Relaxed surfaces of YFe12 (I4/mmm)

Miller indices refer to the conventional cell with roughly a = 8.5 Å, c = 4.7 Å. A slab's termination, or an adsorbate's site, needn't be the most stable one. Unless it was free, the lattice is the bulk crystal's, which may come from another functional.

A (110) slab (24 Fe and 2 Y atoms, net moment 58.5 μB), relaxed in RPBE with the first 17 atoms held:
26
Lattice="4.7511 0 0 2.3755 6.04 0 0 0 26.009" pbc="T T F"
Fe 4.751 1.55 6.432
Fe 2.376 4.49 6.432
Fe 2.376 2.127 7.216
Fe 4.751 3.913 7.216
Fe 1.168 0 8.018
Fe 3.583 0 8.018
Fe 4.751 2.189 8.901
Fe 2.376 3.851 8.901
Fe 2.376 1.371 9.698
Fe 4.751 4.669 9.698
Y 0 0 11.069
Fe 1.188 3.02 11.069
Fe 3.563 3.02 11.069
Fe 2.376 1.371 12.44
Fe 4.751 4.669 12.44
Fe 4.751 2.165 13.234
Fe 2.376 3.875 13.234
Fe 1.188 0 14.089
Fe 3.563 0 14.089
Fe 2.376 2.164 14.96
Fe 4.751 3.876 14.96
Fe 4.751 1.355 15.733
Fe 2.376 4.685 15.733
Y 2.376 0 16.995
Fe 1.188 3.02 17.073
Fe 3.563 3.02 17.073

A (110) slab with H added as an adsorbate (48 Fe, 1 H and 4 Y atoms, net moment 116.7 μB), relaxed in RPBE with the first 32 atoms held:
53
Lattice="2.3755 6.04 0 -7.1266 6.04 0 0 0 26.009" pbc="T T F"
Fe -3.563 3.02 6.436
Fe -1.188 3.02 6.436
Fe 1.188 3.02 6.436
Fe -3.563 9.06 6.436
Y -4.751 6.04 6.514
Y 0 6.04 6.514
Fe 0 1.355 7.776
Fe -2.376 4.685 7.776
Fe -2.376 7.395 7.776
Fe -4.751 10.725 7.776
Fe -2.376 2.164 8.549
Fe 0 3.876 8.549
Fe -4.751 8.204 8.549
Fe -2.376 9.916 8.549
Fe -5.939 6.04 9.42
Fe -3.563 6.04 9.42
Fe -1.188 6.04 9.42
Fe 1.188 6.04 9.42
Fe 0 2.165 10.275
Fe -2.376 3.875 10.275
Fe -2.376 8.205 10.275
Fe -4.751 9.915 10.275
Fe -4.751 4.669 11.069
Fe 0 4.669 11.069
Fe -4.751 7.411 11.069
Fe 0 7.411 11.069
Y 0 0 12.44
Fe -3.563 3.02 12.44
Fe -1.188 3.02 12.44
Fe 1.188 3.02 12.44
Y -2.376 6.04 12.44
Fe -3.563 9.06 12.44
Fe -4.754 4.686 13.808
Fe -0.001 4.683 13.815
Fe -4.748 7.394 13.808
Fe 0.001 7.397 13.815
Fe 0.005 2.192 14.595
Fe -2.38 3.848 14.595
Fe -2.372 8.235 14.608
Fe -4.755 9.885 14.608
Fe -5.96 6.041 15.496
Fe -3.542 6.039 15.496
Fe -1.205 6.047 15.494
Fe 1.205 6.033 15.494
Fe -2.368 2.137 16.316
Fe -0.007 3.903 16.316
Fe -4.741 8.16 16.293
Fe -2.385 9.96 16.293
Fe 0.012 1.531 17.073
Fe -2.388 4.509 17.073
Fe -2.366 7.581 17.076
Fe -4.761 10.539 17.076
H -1.188 3.02 17.477

A (110) slab with H added as an adsorbate (48 Fe, 1 H and 4 Y atoms, net moment 116.9 μB), relaxed in RPBE with the first 34 atoms held:
53
Lattice="2.3755 6.04 0 -7.1266 6.04 0 0 0 26.009" pbc="T T F"
Fe 0 1.55 6.432
Fe -2.376 4.49 6.432
Fe -2.376 7.59 6.432
Fe -4.751 10.53 6.432
Fe -2.376 2.127 7.216
Fe 0 3.913 7.216
Fe -4.751 8.167 7.216
Fe -2.376 9.953 7.216
Fe -5.959 6.04 8.018
Fe -3.543 6.04 8.018
Fe -1.208 6.04 8.018
Fe 1.208 6.04 8.018
Fe 0 2.189 8.901
Fe -2.376 3.851 8.901
Fe -2.376 8.229 8.901
Fe -4.751 9.891 8.901
Fe -4.751 4.669 9.698
Fe 0 4.669 9.698
Fe -4.751 7.411 9.698
Fe 0 7.411 9.698
Y 0 0 11.069
Fe -3.563 3.02 11.069
Fe -1.188 3.02 11.069
Fe 1.188 3.02 11.069
Y -2.376 6.04 11.069
Fe -3.563 9.06 11.069
Fe -4.751 4.669 12.44
Fe 0 4.669 12.44
Fe -4.751 7.411 12.44
Fe 0 7.411 12.44
Fe 0 2.165 13.234
Fe -2.376 3.875 13.234
Fe -2.376 8.205 13.234
Fe -4.751 9.915 13.234
Fe -5.94 6.041 14.087
Fe -3.563 6.042 14.091
Fe -1.191 6.045 14.086
Fe 1.184 6.042 14.086
Fe -2.38 9.919 14.942
Fe -2.39 2.166 14.965
Fe -0.004 3.875 14.961
Fe -4.741 8.197 14.967
Fe 0 1.345 15.726
Fe -2.373 4.691 15.729
Fe -2.378 7.404 15.748
Fe -4.759 10.716 15.723
Y -4.756 6.007 17.014
Y 0.003 6.049 16.986
Fe -3.563 3.043 17.098
Fe -1.197 2.999 17.057
Fe -5.935 9.029 17.063
Fe -3.57 9.068 17.103
H -2.38 9.817 18.162

A (110) slab (48 Fe and 4 Y atoms, net moment 117.1 μB), relaxed in RPBE with the first 34 atoms held:
52
Lattice="2.3755 6.04 0 -7.1266 6.04 0 0 0 26.009" pbc="T T F"
Fe 0 1.55 6.432
Fe -2.376 4.49 6.432
Fe -2.376 7.59 6.432
Fe -4.751 10.53 6.432
Fe -2.376 2.127 7.216
Fe 0 3.913 7.216
Fe -4.751 8.167 7.216
Fe -2.376 9.953 7.216
Fe -5.959 6.04 8.018
Fe -3.543 6.04 8.018
Fe -1.208 6.04 8.018
Fe 1.208 6.04 8.018
Fe 0 2.189 8.901
Fe -2.376 3.851 8.901
Fe -2.376 8.229 8.901
Fe -4.751 9.891 8.901
Fe -4.751 4.669 9.698
Fe 0 4.669 9.698
Fe -4.751 7.411 9.698
Fe 0 7.411 9.698
Y 0 0 11.069
Fe -3.563 3.02 11.069
Fe -1.188 3.02 11.069
Fe 1.188 3.02 11.069
Y -2.376 6.04 11.069
Fe -3.563 9.06 11.069
Fe -4.751 4.669 12.44
Fe 0 4.669 12.44
Fe -4.751 7.411 12.44
Fe 0 7.411 12.44
Fe 0 2.165 13.234
Fe -2.376 3.875 13.234
Fe -2.376 8.205 13.234
Fe -4.751 9.915 13.234
Fe -5.939 6.041 14.088
Fe -3.563 6.04 14.088
Fe -1.186 6.039 14.09
Fe 1.188 6.038 14.088
Fe -2.371 2.164 14.959
Fe -0.001 3.876 14.961
Fe -4.752 8.204 14.959
Fe -2.376 9.917 14.958
Fe 0.001 1.355 15.733
Fe -2.379 4.685 15.733
Fe -2.374 7.396 15.731
Fe -4.75 10.725 15.733
Y -4.751 6.04 16.996
Y 0 6.04 16.996
Fe -1.187 3.02 17.071
Fe -5.938 9.059 17.074
Fe -3.562 9.059 17.068
Fe -1.187 9.058 17.071

A (211) slab (48 Fe and 4 Y atoms, net moment 127.4 μB), relaxed in r2SCAN with the first 20 atoms held:
52
Lattice="6.4486 0 0 -2.6572 8.9565 0 0 0 26.7545" pbc="T T F"
Fe 1.108 4.812 11.262
Fe 3.414 6.022 11.293
Fe -0.508 6.771 11.967
Y 0 0 12.103
Fe 3.224 0 12.103
Fe -1.329 4.478 12.103
Fe 4.299 2.185 12.239
Fe 0.378 2.935 12.913
Fe 2.684 4.145 12.944
Fe 1.798 6.93 13.167
Fe 2.339 1.65 13.588
Fe 4.234 6.129 13.588
Fe 0.222 5.327 14.008
Fe -0.664 8.113 14.231
Fe 4.299 0.366 14.262
Fe 0.378 1.116 14.936
Fe 1.453 3.301 15.072
Y 4.677 3.301 15.072
Fe 3.349 7.779 15.072
Fe 2.528 5.486 15.208
Fe 3.24 3.909 7.705
Fe -1.103 8.456 7.698
Fe 5.119 2.589 8.324
Fe 1.315 8.134 8.299
Fe 2.762 1.57 8.474
Fe 1.252 3.451 8.999
Y -0.812 5.596 9.084
Fe 2.346 5.666 9.064
Fe 0.406 1.087 9.177
Fe 3.577 7.745 9.374
Fe -0.541 8.531 9.986
Fe 4.417 0.887 10.068
Fe 3.562 3.647 10.175
Fe -0.444 2.829 10.588
Fe 1.475 7.291 10.611
Fe 1.989 2.021 11.05
Fe -1.416 6.259 15.912
Fe 0.9 7.453 15.925
Fe 2.681 1.268 16.109
Fe 5.112 0.476 16.58
Fe 0.546 4.981 16.571
Fe -1.532 8.571 17.002
Fe 0.288 2.382 17.13
Fe 2.563 3.659 17.216
Fe 4.911 4.535 17.77
Fe 4.292 2.21 18.045
Y 2.752 6.62 18.012
Fe 0.741 8.838 18.133
Fe -0.354 6.621 18.164
Fe 1.951 1.703 18.715
Fe 6.043 0.591 18.759
Fe 0.618 4.137 18.809

A (101) slab (36 Fe and 3 Y atoms, net moment 95.3 μB), relaxed in r2SCAN with the first 15 atoms held:
39
Lattice="6.4486 0 0 0.8857 6.3875 0 0 0 27.4327" pbc="T T F"
Fe 5.185 4.516 11.457
Fe 1.993 1.736 11.813
Fe 4.299 0.679 12.403
Fe 6.006 2.422 12.403
Fe 1.263 4.165 12.403
Fe 3.224 5.616 12.403
Fe 3.57 3.109 12.992
Fe 0.378 0.329 13.348
Fe 2.684 0.746 14.484
Fe 5.12 1.651 14.484
Fe 1.108 2.556 14.484
Fe 2.339 4.845 14.484
Y 5.563 4.845 14.484
Fe 3.414 2.973 15.62
Fe 0.222 0.193 15.976
Fe 3.644 3.174 7.869
Fe 4.232 0.695 8.207
Fe 6.056 2.251 8.222
Fe 1.27 4.096 8.207
Fe 3.062 5.689 8.222
Fe 5.21 4.537 9.017
Fe 2.12 1.846 9.13
Y 0.011 0.009 10.303
Fe 3.22 0.012 10.292
Fe 4.45 2.265 10.313
Fe 0.454 3.187 10.292
Fe 2.854 4.097 10.313
Fe 4.202 0.873 16.58
Fe 5.86 2.721 16.571
Fe 1.442 4.043 16.58
Fe 3.5 5.43 16.571
Fe 1.79 1.559 17.154
Fe 5.895 5.134 17.519
Fe 5.855 1.061 18.378
Fe 1.855 5.654 18.378
Fe 3.351 0.12 18.734
Y 3.704 3.226 18.7
Fe 0.58 3.302 18.734
Fe 1.465 1.276 19.681

A (301) slab (60 Fe and 5 Y atoms, net moment 159.3 μB), relaxed in r2SCAN with the first 24 atoms held:
65
Lattice="8.4703 0 0 4.2351 8.3272 0 0 0 26.6804" pbc="T T F"
Fe 2.118 2.106 11.737
Fe 6.353 2.106 11.737
Fe 6.159 6.269 11.737
Fe 10.782 6.269 11.737
Fe 8.47 3.036 12.512
Fe 8.47 5.659 12.771
Y 0 0 12.953
Fe 3.035 0 12.953
Fe 5.435 0 12.953
Fe 2.118 4.164 12.953
Fe 6.353 4.164 12.953
Fe 4.235 2.668 13.135
Fe 4.235 5.291 13.394
Fe 1.924 2.058 14.168
Fe 6.547 2.058 14.168
Fe 6.353 6.221 14.168
Fe 10.588 6.221 14.168
Fe 8.47 7.152 14.943
Fe 4.235 1.447 15.202
Fe 3.035 4.115 15.384
Fe 5.435 4.115 15.384
Y 8.47 4.115 15.384
Fe 6.353 8.279 15.384
Fe 10.588 8.279 15.384
Fe 4.235 2.805 7.945
Fe 2.214 4.253 8.019
Fe 6.256 4.253 8.019
Fe 4.235 6.102 7.965
Y 8.47 8.19 8.199
Fe 1.162 0.158 8.296
Fe 7.308 0.158 8.296
Fe 8.47 2.824 8.304
Fe 8.47 5.246 8.608
Fe 2.302 2.171 9.265
Fe 6.168 2.171 9.265
Fe 6.346 6.287 9.279
Fe 10.594 6.287 9.279
Fe 4.235 7.224 10.177
Fe 8.47 1.591 10.344
Fe 2.132 0.042 10.541
Fe 6.338 0.042 10.541
Y 4.235 4.21 10.53
Fe 7.249 4.204 10.516
Fe 9.691 4.204 10.516
Fe 8.47 6.854 10.7
Fe 4.235 1.221 10.87
Fe 4.235 6.756 15.581
Fe 8.47 1.092 15.732
Fe 2.128 2.036 16.606
Fe 6.343 2.036 16.606
Fe 6.557 6.166 16.638
Fe 10.383 6.166 16.638
Fe 4.235 2.956 17.488
Fe 4.235 5.538 17.681
Fe 5.43 8.229 17.675
Fe 11.51 8.229 17.675
Y 8.47 8.292 17.733
Fe 6.418 4.091 17.875
Fe 10.522 4.091 17.875
Fe 8.47 2.38 17.959
Fe 8.47 5.35 18.2
Fe 2.276 1.886 18.939
Fe 6.194 1.886 18.939
Fe 6.307 6.325 18.999
Fe 10.634 6.325 18.999

A (321) slab (60 Fe and 5 Y atoms, net moment 161.1 μB), relaxed in r2SCAN with the first 21 atoms held:
65
Lattice="6.4486 0 0 2.02 12.6117 0 0 0 25.8418" pbc="T T F"
Fe 5.785 8.386 10.971
Fe 4.169 10.456 11.195
Fe 6.67 5.626 11.41
Fe 2.339 1.953 11.867
Fe 3.349 8.259 11.867
Fe 6.475 10.892 12.323
Fe 2.528 6.063 12.539
Fe 4.299 0.864 12.824
Fe 7.361 8.133 12.763
Fe 1.453 3.907 12.921
Y 4.677 3.907 12.921
Fe 2.463 10.213 12.921
Fe 5.055 6.95 13.017
Fe 4.013 12.292 13.079
Fe 0.378 1.751 13.303
Fe 4.899 9.533 13.518
Fe 7.016 5.86 13.975
Fe 8.026 12.166 13.975
Fe 2.684 2.188 14.432
Fe 7.205 9.97 14.647
Fe 5.59 12.04 14.871
Fe 0.429 0.469 7.742
Fe 3.495 3.194 8.261
Fe 8.086 10.933 8.376
Fe 4.326 0.436 8.577
Fe 5.95 2.335 8.718
Fe 3.241 5.643 8.689
Fe 7.07 8.616 8.703
Y 3.908 8.653 8.77
Fe 1.079 4.359 8.866
Fe 4.05 11.707 8.88
Fe 6.039 6.484 9.124
Fe 1.959 1.748 9.339
Fe 6.132 10.647 9.72
Fe 5.089 4.353 9.77
Fe 1.793 7.02 10.23
Fe 4.291 2.169 10.468
Fe 1.698 9.606 10.626
Fe 2.622 4.24 10.679
Y 6.426 0.007 10.841
Fe 4.236 6.314 10.783
Fe 5.225 12.605 10.798
Fe 6.782 3.022 10.919
Fe 2.544 4.799 14.932
Fe 5.102 1.527 15.046
Y 2.921 7.817 14.963
Fe 6.149 7.818 15.018
Fe 6.684 3.592 15.164
Fe 3.28 10.855 15.164
Fe 4.987 5.664 15.365
Fe 1.084 0.84 15.638
Fe 4.2 3.514 16.093
Fe 5.249 9.727 16.164
Fe 7.33 5.976 16.399
Fe 3.351 1.31 16.736
Fe 1.805 3.378 16.958
Fe 7.343 8.537 16.982
Y 7.545 11.787 17.108
Fe 5.975 2.227 17.172
Fe 3.26 5.601 17.208
Fe 5.16 7.329 17.221
Fe 4.278 11.764 17.161
Fe 3.165 9.567 17.303
Fe 5.745 4.703 17.595
Fe 1.408 1.162 18.151

A (100) slab (36 Fe and 3 Y atoms, net moment 95.2 μB), relaxed in r2SCAN with the first 13 atoms held:
39
Lattice="4.7799 0 0 0 8.4703 0 0 0 26.8054" pbc="T T F"
Fe 2.39 4.235 11.885
Fe 2.39 0 12.609
Fe 1.195 2.118 12.803
Fe 3.585 2.118 12.803
Fe 1.195 6.353 12.803
Fe 3.585 6.353 12.803
Fe 0 4.235 12.996
Fe 0 0 13.72
Fe 2.39 1.2 14.92
Fe 0 2.311 14.92
Y 2.39 4.235 14.92
Fe 0 6.159 14.92
Fe 2.39 7.27 14.92
Fe 0 0 7.691
Fe 0 4.235 8.369
Fe 1.158 2.083 8.594
Fe 3.622 2.083 8.594
Fe 1.158 6.387 8.594
Fe 3.622 6.387 8.594
Fe 2.39 0 8.892
Fe 2.39 4.235 9.464
Y 0 0 10.725
Fe 2.39 1.944 10.675
Fe 0 3.036 10.684
Fe 0 5.434 10.684
Fe 2.39 6.526 10.675
Fe 0 0 16.112
Fe 0 4.235 16.756
Fe 1.205 2.114 17.03
Fe 3.575 2.114 17.03
Fe 1.205 6.356 17.03
Fe 3.575 6.356 17.03
Fe 2.39 0 17.279
Fe 2.39 4.235 18.083
Y 0 0 19.006
Fe 0 3.061 18.992
Fe 0 5.409 18.992
Fe 2.39 2.023 19.177
Fe 2.39 6.447 19.177

A (321) slab (60 Fe and 5 Y atoms, net moment 161 μB), relaxed in r2SCAN with the first 23 atoms held:
65
Lattice="6.4486 0 0 2.02 12.6117 0 0 0 25.385" pbc="T T F"
Fe 6.67 5.626 10.953
Fe 2.339 1.953 11.41
Fe 3.349 8.259 11.41
Fe 6.475 10.892 11.867
Fe 2.528 6.063 12.082
Fe 7.361 8.133 12.306
Fe 4.299 0.864 12.368
Fe 1.453 3.907 12.464
Y 4.677 3.907 12.464
Fe 2.463 10.213 12.464
Fe 5.055 6.95 12.561
Fe 4.013 12.292 12.622
Fe 0.378 1.751 12.846
Fe 4.899 9.533 13.062
Fe 7.016 5.86 13.518
Fe 8.026 12.166 13.518
Fe 2.684 2.188 13.975
Fe 7.205 9.97 14.19
Fe 5.59 12.04 14.414
Fe 2.528 4.771 14.476
Fe 5.12 1.508 14.572
Y 2.906 7.814 14.572
Fe 6.13 7.814 14.572
Fe 3.596 3.152 7.795
Fe 1.787 10.85 8.103
Fe 4.198 0.479 8.165
Fe 6.088 2.19 8.182
Fe 3.233 5.625 8.228
Fe 7.128 8.637 8.228
Y 3.891 8.691 8.291
Fe 1.058 4.318 8.426
Fe 4.039 11.895 8.392
Fe 6.063 6.48 8.655
Fe 2.024 1.837 8.983
Fe 6.127 10.681 9.204
Fe 5.132 4.311 9.284
Fe 1.804 7.01 9.761
Fe 4.356 2.149 10.015
Fe 2.651 4.219 10.21
Fe 1.645 9.57 10.223
Fe 4.25 6.301 10.305
Fe 5.224 12.599 10.365
Y 8.452 12.608 10.42
Fe 6.789 3.011 10.466
Fe 5.808 8.385 10.469
Fe 4.141 10.447 10.669
Fe 6.701 3.57 14.696
Fe 3.239 10.832 14.736
Fe 5.028 5.648 14.911
Fe 1.092 0.83 15.178
Fe 4.235 3.473 15.591
Fe 5.216 9.758 15.641
Fe 7.372 6.06 16.032
Fe 3.357 1.313 16.276
Fe 1.796 3.332 16.5
Fe 7.284 8.702 16.503
Fe 5.975 2.215 16.717
Fe 3.355 5.461 16.679
Fe 4.306 11.782 16.692
Y 7.545 11.826 16.679
Fe 4.997 7.366 16.807
Fe 3.221 9.511 16.976
Fe 5.823 4.675 17.126
Fe 2.446 7.349 17.65
Fe 1.407 1.152 17.707

A (310) slab (48 Fe and 4 Y atoms, net moment 127.6 μB), relaxed in r2SCAN with the first 20 atoms held:
52
Lattice="4.7799 0 0 2.3899 13.3927 0 0 0 25.6347" pbc="T T F"
Fe 2.39 10.106 10.814
Fe 4.78 3.532 11.059
Fe 4.78 0.96 11.467
Y 2.39 5.357 11.668
Fe 3.585 12.053 11.668
Fe 5.975 12.053 11.668
Fe 4.78 9.754 11.869
Fe 4.78 7.182 12.276
Fe 2.39 0.608 12.521
Fe 2.39 8.236 12.628
Fe 1.195 2.679 13.007
Fe 3.585 2.679 13.007
Fe 2.39 10.513 13.387
Fe 4.78 4.749 13.493
Fe 4.78 11.568 13.738
Fe 4.78 8.995 14.146
Y 0 0 14.346
Fe 1.195 6.696 14.346
Fe 3.585 6.696 14.346
Fe 2.39 4.397 14.547
Fe 3.617 13.372 7.733
Fe 5.943 13.372 7.733
Fe 2.39 2.071 8.137
Fe 4.78 7.573 8.219
Fe 2.39 8.782 8.384
Fe 2.39 6.358 8.795
Fe 1.229 4.044 9.013
Fe 3.551 4.044 9.013
Y 4.78 10.677 9.047
Fe 4.78 1.724 9.16
Fe 2.39 12.529 9.613
Fe 2.39 0.176 9.953
Fe 4.78 5.9 9.975
Fe 3.58 8.035 10.344
Fe 5.98 8.035 10.344
Fe 2.39 2.477 10.694
Fe 2.39 1.821 14.972
Fe 4.78 2.908 15.299
Fe 2.39 8.622 15.256
Fe 3.58 10.725 15.672
Fe 5.98 10.725 15.672
Fe 4.78 5.221 16.013
Fe 4.78 12.876 16.079
Fe 2.39 6.088 16.439
Fe 2.39 3.593 16.799
Y 4.78 8.116 16.933
Fe 1.15 1.37 17.041
Fe 3.63 1.37 17.041
Fe 2.39 12.43 17.216
Fe 2.39 10.003 17.635
Fe 4.78 3.543 17.717
Fe 4.78 11.206 17.804

A (112) slab (60 Fe and 5 Y atoms, net moment 160 μB), relaxed in r2SCAN with the first 24 atoms held:
65
Lattice="6.4486 0 0 0 11.9788 0 0 0 26.3987" pbc="T T F"
Fe 4.455 2.146 11.294
Fe 4.455 9.833 11.294
Fe 5.185 4.629 11.585
Fe 5.185 7.35 11.585
Y 0 0 12.089
Fe 3.224 0 12.089
Fe 3.224 5.989 12.089
Fe 1.263 4.629 12.594
Fe 1.263 7.35 12.594
Fe 1.993 2.146 12.885
Fe 1.993 9.833 12.885
Fe 6.006 2.995 13.199
Fe 6.006 8.984 13.199
Fe 3.57 3.843 13.514
Fe 3.57 8.136 13.514
Fe 4.299 1.36 13.805
Fe 4.299 10.618 13.805
Fe 2.339 0 14.309
Fe 2.339 5.989 14.309
Y 5.563 5.989 14.309
Fe 0.378 1.36 14.813
Fe 0.378 10.618 14.813
Fe 1.108 3.843 15.105
Fe 1.108 8.136 15.105
Y 1.883 0 7.695
Fe 4.877 0 7.656
Fe 3.196 4.515 8.16
Fe 3.196 7.464 8.16
Fe 3.703 2.114 8.696
Fe 1.354 3.027 8.679
Fe 1.354 8.952 8.679
Fe 3.703 9.865 8.696
Fe 6.128 1.297 9.317
Fe 5.276 3.782 9.281
Fe 5.276 8.197 9.281
Fe 6.128 10.682 9.317
Y 0.956 5.989 9.8
Fe 4.112 5.989 9.797
Fe 4.123 0 9.889
Fe 2.084 1.308 10.371
Fe 2.084 10.671 10.371
Fe 2.874 3.842 10.646
Fe 2.874 8.137 10.646
Fe 0.459 2.988 10.95
Fe 0.459 8.991 10.95
Fe 5.105 3.007 15.45
Fe 5.105 8.972 15.45
Fe 2.705 2.157 15.742
Fe 2.705 9.822 15.742
Fe 3.479 4.675 16.093
Fe 3.479 7.304 16.093
Fe 1.44 0 16.543
Y 4.624 0 16.523
Fe 1.398 5.989 16.515
Fe 0.304 2.184 17.121
Fe 5.921 4.642 17.072
Fe 5.921 7.337 17.072
Fe 0.304 9.795 17.121
Fe 4.288 2.841 17.738
Fe 1.919 3.831 17.73
Fe 1.919 8.148 17.73
Fe 4.288 9.138 17.738
Fe 2.404 1.359 18.244
Fe 2.404 10.62 18.244
Fe 0.279 0 18.566

A (001) slab (60 Fe and 5 Y atoms, net moment 159.6 μB), relaxed in r2SCAN with the first 26 atoms held:
65
Lattice="8.4703 0 0 0 8.4703 0 0 0 26.0547" pbc="T T F"
Fe 1.924 0 11.235
Fe 6.547 0 11.235
Fe 4.235 1.2 11.235
Fe 0 1.924 11.235
Fe 1.2 4.235 11.235
Y 4.235 4.235 11.235
Fe 7.27 4.235 11.235
Fe 0 6.547 11.235
Fe 4.235 7.27 11.235
Fe 2.118 2.118 12.43
Fe 6.353 2.118 12.43
Fe 2.118 6.353 12.43
Fe 6.353 6.353 12.43
Y 0 0 13.625
Fe 3.035 0 13.625
Fe 5.435 0 13.625
Fe 4.235 2.311 13.625
Fe 0 3.035 13.625
Fe 2.311 4.235 13.625
Fe 6.159 4.235 13.625
Fe 0 5.435 13.625
Fe 4.235 6.159 13.625
Fe 2.118 2.118 14.82
Fe 6.353 2.118 14.82
Fe 2.118 6.353 14.82
Fe 6.353 6.353 14.82
Fe 1.973 1.973 7.683
Fe 6.497 1.973 7.683
Fe 1.973 6.497 7.683
Fe 6.497 6.497 7.683
Fe 4.235 2.378 8.721
Fe 2.378 4.235 8.721
Fe 6.092 4.235 8.721
Fe 4.235 6.092 8.721
Y 0 0 8.925
Fe 3.034 0 8.99
Fe 5.437 0 8.99
Fe 0 3.034 8.99
Fe 0 5.437 8.99
Fe 2.134 2.134 9.998
Fe 6.336 2.134 9.998
Fe 2.134 6.336 9.998
Fe 6.336 6.336 9.998
Fe 1.855 0 16.005
Fe 6.616 0 16.005
Fe 4.235 1.219 15.98
Fe 0 1.855 16.005
Fe 1.219 4.235 15.98
Fe 7.252 4.235 15.98
Fe 0 6.616 16.005
Fe 4.235 7.252 15.98
Y 4.235 4.235 16.081
Fe 2.145 2.145 17.257
Fe 6.325 2.145 17.257
Fe 2.145 6.325 17.257
Fe 6.325 6.325 17.257
Fe 3.085 0 18.104
Fe 5.386 0 18.104
Fe 0 3.085 18.104
Fe 0 5.386 18.104
Y 0 0 18.367
Fe 4.235 2.253 18.463
Fe 2.253 4.235 18.463
Fe 6.217 4.235 18.463
Fe 4.235 6.217 18.463

A (112) slab (60 Fe and 5 Y atoms, net moment 159.9 μB), relaxed in r2SCAN with the first 24 atoms held:
65
Lattice="6.4486 0 0 0 11.9788 0 0 0 25.8945" pbc="T T F"
Fe 6.006 2.995 10.98
Fe 6.006 8.984 10.98
Fe 3.57 3.843 11.294
Fe 3.57 8.136 11.294
Fe 4.299 1.36 11.585
Fe 4.299 10.618 11.585
Fe 2.339 0 12.089
Fe 2.339 5.989 12.089
Y 5.563 5.989 12.089
Fe 0.378 1.36 12.594
Fe 0.378 10.618 12.594
Fe 1.108 3.843 12.885
Fe 1.108 8.136 12.885
Fe 5.12 2.995 13.199
Fe 5.12 8.984 13.199
Fe 2.684 2.146 13.514
Fe 2.684 9.833 13.514
Fe 3.414 4.629 13.805
Fe 3.414 7.35 13.805
Fe 1.453 0 14.309
Y 4.677 0 14.309
Fe 1.453 5.989 14.309
Fe 5.941 4.629 14.813
Fe 5.941 7.35 14.813
Y 0.993 5.989 7.711
Fe 3.982 5.989 7.661
Fe 4.386 0 7.8
Fe 2.295 1.396 8.102
Fe 2.295 10.583 8.102
Fe 0.438 2.935 8.686
Fe 2.808 3.841 8.665
Fe 2.808 8.138 8.665
Fe 0.438 9.043 8.686
Fe 4.415 2.167 9.241
Fe 4.415 9.812 9.241
Fe 5.232 4.672 9.318
Fe 5.232 7.307 9.318
Fe 3.239 0 9.829
Y 0.064 0 9.853
Fe 3.226 5.989 9.873
Fe 1.201 4.662 10.362
Fe 1.201 7.317 10.362
Fe 1.987 2.154 10.638
Fe 1.987 9.824 10.638
Fe 0.232 2.128 15.078
Fe 0.232 9.85 15.078
Fe 4.22 2.98 15.45
Fe 4.22 8.999 15.45
Fe 1.822 3.837 15.722
Fe 1.822 8.141 15.722
Fe 2.591 1.308 16.061
Fe 2.591 10.671 16.061
Fe 0.496 0 16.488
Fe 0.588 5.989 16.573
Y 3.762 5.989 16.584
Fe 5.035 1.337 17.06
Fe 5.893 3.76 17.082
Fe 5.893 8.219 17.082
Fe 5.035 10.642 17.06
Fe 1.025 2.107 17.696
Fe 3.375 3.099 17.721
Fe 3.375 8.88 17.721
Fe 1.025 9.872 17.696
Fe 1.512 4.538 18.182
Fe 1.512 7.441 18.182

A (310) slab (48 Fe and 4 Y atoms, net moment 127.5 μB), relaxed in r2SCAN:
52
Lattice="4.7799 0 0 2.3899 13.3927 0 0 0 26.0142" pbc="T T F"
Fe 5.889 8.122 7.776
Fe 2.359 2.195 8.223
Fe 2.745 9.853 8.306
Fe 4.742 3.408 8.389
Fe 4.778 0.987 8.823
Fe 3.619 12.064 8.979
Fe 6.096 12.066 8.957
Y 2.309 5.305 9.061
Fe 5.056 9.841 9.233
Fe 4.633 7.303 9.561
Fe 2.406 0.528 9.973
Fe 2.253 8.164 9.992
Fe 1.159 2.672 10.354
Fe 3.558 2.671 10.355
Fe 2.415 10.491 10.722
Fe 4.723 4.756 10.774
Fe 4.805 11.564 11.03
Fe 4.783 9.01 11.471
Fe 3.537 6.687 11.637
Y 4.78 0.005 11.695
Fe 5.911 6.697 11.663
Fe 2.334 4.396 11.868
Fe 2.365 1.836 12.302
Fe 4.753 2.888 12.643
Fe 2.38 8.623 12.579
Fe 3.596 10.716 13.009
Fe 5.986 10.713 13.005
Fe 4.753 5.148 13.371
Fe 4.77 12.805 13.435
Fe 2.365 6.2 13.713
Fe 2.334 3.64 14.146
Y 4.78 8.031 14.319
Fe 1.131 1.339 14.351
Fe 3.537 1.349 14.377
Fe 2.393 12.419 14.543
Fe 2.415 9.865 14.984
Fe 4.723 3.28 15.24
Fe 4.805 10.937 15.292
Fe 1.159 5.363 15.66
Fe 3.558 5.364 15.659
Fe 2.406 7.507 16.041
Fe 4.643 13.264 16.022
Fe 4.633 0.733 16.453
Fe 2.667 11.588 16.781
Y 2.309 2.731 16.953
Fe 6.009 9.364 17.035
Fe 3.706 9.362 17.057
Fe 4.778 7.049 17.191
Fe 4.742 4.628 17.625
Fe 5.135 11.575 17.708
Fe 2.359 5.841 17.791
Fe 3.499 13.306 18.238
